Relaxed surfaces of InTlPb2Se4 (Cmmm)

Miller indices refer to the conventional cell with roughly a = 8.7 Å, b = 12.1 Å, c = 4.3 Å. A slab's termination, or an adsorbate's site, needn't be the most stable one. Unless it was free, the lattice is the bulk crystal's, which may come from another functional.

A (201) slab (4 In, 8 Pb, 16 Se and 4 Tl atoms), relaxed in r2SCAN:
32
Lattice="8.6381 0 0 0.0086 8.6381 0 0 0 24.0134" pbc="T T F"
Se 5.963 5.957 7.252
Tl 8.432 8.424 7.442
Se 6.09 2.138 7.504
Pb 8.392 4.111 7.45
Se 2.144 6.088 7.504
Pb 4.12 8.387 7.45
Se 2.145 2.142 7.585
In 4.111 4.107 7.853
In 1.992 1.99 10.333
Se 8.617 3.969 10.319
Tl 6.33 6.323 10.321
Se 3.978 8.613 10.319
Pb 6.333 1.988 10.405
Pb 1.994 6.331 10.405
Se 3.972 3.969 10.508
Se 0.062 0.062 10.642
Se 1.986 1.984 13.372
Se 6.723 6.716 13.505
Pb 4.354 0.058 13.609
Pb 0.063 4.354 13.609
In 0.056 0.056 13.681
Se 6.717 2.072 13.694
Tl 4.365 4.361 13.692
Se 2.079 6.715 13.694
In 6.584 6.577 16.16
Se 8.551 8.542 16.428
Se 8.551 4.597 16.509
Se 4.605 8.546 16.509
Tl 2.263 2.261 16.572
Pb 6.576 2.297 16.563
Pb 2.304 6.573 16.563
Se 4.732 4.728 16.761

A (010) slab (3 In, 6 Pb, 12 Se and 3 Tl atoms), relaxed in r2SCAN with the first 8 atoms held:
24
Lattice="4.2066 0 0 0 8.8658 0 0 0 29.9213" pbc="T T F"
Se 0 4.433 13.315
Pb 2.103 2.216 13.554
Pb 2.103 6.649 13.554
Se 0 0 13.793
In 0 0 16.606
Se 2.103 1.897 16.606
Tl 0 4.433 16.606
Se 2.103 6.968 16.606
Se 0 0 7.475
Pb 2.103 2.175 7.59
Pb 2.103 6.691 7.59
Se 0 4.433 7.744
In 0 4.433 10.445
Tl 0 0 10.506
Se 2.103 2.533 10.473
Se 2.103 6.333 10.473
Se 0 0 19.56
Pb 2.103 2.191 19.727
Se 0 4.433 19.709
Pb 2.103 6.675 19.727
In 0 4.433 22.387
Tl 0 0 22.821
Se 2.103 2.611 22.767
Se 2.103 6.255 22.767

A (110) slab (4 In, 8 Pb, 16 Se and 4 Tl atoms), relaxed in r2SCAN:
32
Lattice="7.5447 0 0 0 8.4132 0 0 0 28.7682" pbc="T T F"
Tl 2.548 0.125 7.446
Pb 6.337 6.285 7.587
Se 5.214 8.397 9.076
Se 5.399 4.186 9.151
Se 1.06 6.404 9.203
Se 1.111 2.021 9.274
Pb 3.936 6.276 10.728
In 0.019 0.044 10.807
Pb 3.585 2.091 10.805
In 7.519 4.157 10.823
Se 6.412 6.353 12.306
Se 6.435 2.071 12.373
Se 2.223 4.204 12.411
Se 2.322 8.394 12.47
Pb 1.162 2.092 14.301
Tl 4.953 4.205 14.382
Tl 4.927 8.412 14.386
Pb 1.174 6.298 14.467
Se 0.014 4.187 16.298
Se 3.445 6.277 16.396
Se 0.113 8.41 16.357
Se 3.468 2.147 16.463
In 2.361 8.363 17.945
Pb 5.945 2.07 18.04
In 2.317 4.251 17.961
Pb 6.296 6.298 17.963
Se 1.225 6.228 19.494
Se 1.275 2.197 19.565
Se 4.481 8.392 19.617
Se 4.667 4.19 19.692
Pb 3.543 2.079 21.181
Tl 7.332 4.332 21.323

A (100) slab (6 In, 12 Pb, 24 Se and 6 Tl atoms), relaxed in r2SCAN:
48
Lattice="8.4132 0 0 0 12.2101 0 0 0 27.7187" pbc="T T F"
Pb 2.103 2.773 7.535
Pb 6.31 9.437 7.535
Se 2.103 0.038 7.63
Se 6.31 12.172 7.63
In 0 0 9.419
In 4.207 0 9.419
Se 0.006 2.83 9.435
Se 4.2 2.83 9.435
Se 4.213 9.38 9.435
Se 8.407 9.38 9.435
Tl 0 6.105 9.57
Tl 4.207 6.105 9.57
Se 6.31 0.03 11.384
Se 2.103 12.18 11.384
Pb 2.103 2.945 11.549
Pb 6.31 9.266 11.549
Pb 6.31 3.07 11.687
Pb 2.103 9.141 11.687
Se 2.103 6.096 11.889
Se 6.31 6.114 11.889
Tl 0 0 13.859
Tl 4.207 0 13.859
Se 4.242 3.378 13.859
Se 8.378 3.378 13.859
In 0 6.105 13.859
In 4.207 6.105 13.859
Se 0.035 8.832 13.859
Se 4.171 8.832 13.859
Se 2.103 6.096 15.83
Se 6.31 6.114 15.83
Pb 6.31 3.07 16.032
Pb 2.103 9.141 16.032
Pb 2.103 2.945 16.17
Pb 6.31 9.266 16.17
Se 6.31 0.03 16.334
Se 2.103 12.18 16.334
Tl 0 6.105 18.148
Tl 4.207 6.105 18.148
In 0 0 18.3
In 4.207 0 18.3
Se 0.006 2.83 18.283
Se 4.2 2.83 18.283
Se 4.213 9.38 18.283
Se 8.407 9.38 18.283
Se 2.103 0.038 20.089
Se 6.31 12.172 20.089
Pb 2.103 2.773 20.184
Pb 6.31 9.437 20.184
